Relaxed surfaces of BN7Zr32C24 (P4/mmm)

Miller indices refer to the conventional cell with roughly a = 6.6 Å, c = 18.8 Å. A slab's termination, or an adsorbate's site, needn't be the most stable one. Unless it was free, the lattice is the bulk crystal's, which may come from another functional.

A (001) slab (1 B, 24 C, 7 N and 32 Zr atoms), relaxed in r2SCAN with the first 32 atoms held:
64
Lattice="6.6332 0 0 0 6.6332 0 0 0 31.4246" pbc="T T F"
N 0 0 12.195
C 3.317 0 12.194
Zr 1.663 1.663 12.193
Zr 4.97 1.663 12.193
C 0 3.317 12.194
C 3.317 3.317 12.189
Zr 1.663 4.97 12.193
Zr 4.97 4.97 12.193
Zr 0 0 14.54
Zr 3.317 0 14.533
C 1.654 1.654 14.548
C 4.979 1.654 14.548
Zr 0 3.317 14.533
Zr 3.317 3.317 14.532
C 1.654 4.979 14.548
C 4.979 4.979 14.548
C 0 0 16.882
N 3.317 0 16.882
Zr 1.659 1.659 16.882
Zr 4.974 1.659 16.882
N 0 3.317 16.882
C 3.317 3.317 16.882
Zr 1.659 4.974 16.882
Zr 4.974 4.974 16.882
Zr 0 0 19.224
Zr 3.317 0 19.231
C 1.654 1.654 19.216
C 4.979 1.654 19.216
Zr 0 3.317 19.231
Zr 3.317 3.317 19.232
C 1.654 4.979 19.216
C 4.979 4.979 19.216
B 0 0 7.39
N 3.317 3.317 7.523
N 3.317 0 7.554
Zr 1.674 1.674 7.608
Zr 4.959 1.674 7.608
N 0 3.317 7.554
Zr 1.674 4.959 7.608
Zr 4.959 4.959 7.608
C 1.659 1.659 9.797
C 4.974 1.659 9.797
C 1.659 4.974 9.797
C 4.974 4.974 9.797
Zr 0 0 9.894
Zr 3.317 0 9.872
Zr 0 3.317 9.872
Zr 3.317 3.317 9.891
N 0 0 21.614
C 3.317 0 21.583
Zr 1.665 1.665 21.556
Zr 4.969 1.665 21.556
C 0 3.317 21.583
C 3.317 3.317 21.599
Zr 1.665 4.969 21.556
Zr 4.969 4.969 21.556
Zr 0 0 23.803
Zr 3.317 0 23.837
Zr 0 3.317 23.837
Zr 3.317 3.317 23.838
C 1.654 1.654 23.89
C 4.98 1.654 23.89
C 1.654 4.98 23.89
C 4.98 4.98 23.89

A (001) slab with H added as an adsorbate (1 B, 24 C, 1 H, 7 N and 32 Zr atoms), relaxed in r2SCAN with the first 48 atoms held:
65
Lattice="6.6332 0 0 0 6.6332 0 0 0 31.4246" pbc="T T F"
Zr 3.317 0 6.337
C 1.654 1.654 6.285
C 4.98 1.654 6.285
Zr 0 3.317 6.337
Zr 3.317 3.317 6.337
C 1.654 4.98 6.285
C 4.98 4.98 6.285
Zr 0 0 6.372
N 0 0 8.561
C 3.317 0 8.592
Zr 1.665 1.665 8.618
Zr 4.969 1.665 8.618
C 0 3.317 8.592
C 3.317 3.317 8.576
Zr 1.665 4.969 8.618
Zr 4.969 4.969 8.618
Zr 3.317 0 10.943
Zr 0 3.317 10.943
Zr 3.317 3.317 10.943
Zr 0 0 10.951
C 1.654 1.654 10.958
C 4.979 1.654 10.958
C 1.654 4.979 10.958
C 4.979 4.979 10.958
C 0 0 13.293
N 3.317 0 13.293
Zr 1.659 1.659 13.293
Zr 4.974 1.659 13.293
N 0 3.317 13.293
C 3.317 3.317 13.293
Zr 1.659 4.974 13.293
Zr 4.974 4.974 13.293
Zr 0 0 15.635
Zr 3.317 0 15.642
C 1.654 1.654 15.627
C 4.979 1.654 15.627
Zr 0 3.317 15.642
Zr 3.317 3.317 15.643
C 1.654 4.979 15.627
C 4.979 4.979 15.627
N 0 0 17.979
C 3.317 0 17.981
Zr 1.663 1.663 17.981
Zr 4.97 1.663 17.981
C 0 3.317 17.981
C 3.317 3.317 17.986
Zr 1.663 4.97 17.981
Zr 4.97 4.97 17.981
Zr 0 0 20.296
Zr 3.317 0 20.298
Zr 0 3.317 20.298
Zr 3.317 3.317 20.262
C 1.658 1.658 20.38
C 4.976 1.658 20.38
C 1.658 4.976 20.38
C 4.976 4.976 20.38
Zr 1.692 1.692 22.543
Zr 4.942 1.692 22.543
Zr 1.692 4.942 22.543
Zr 4.942 4.942 22.543
N 3.317 0 22.619
N 0 3.317 22.619
N 3.317 3.317 22.661
B 0 0 22.786
H 0 0 24.031
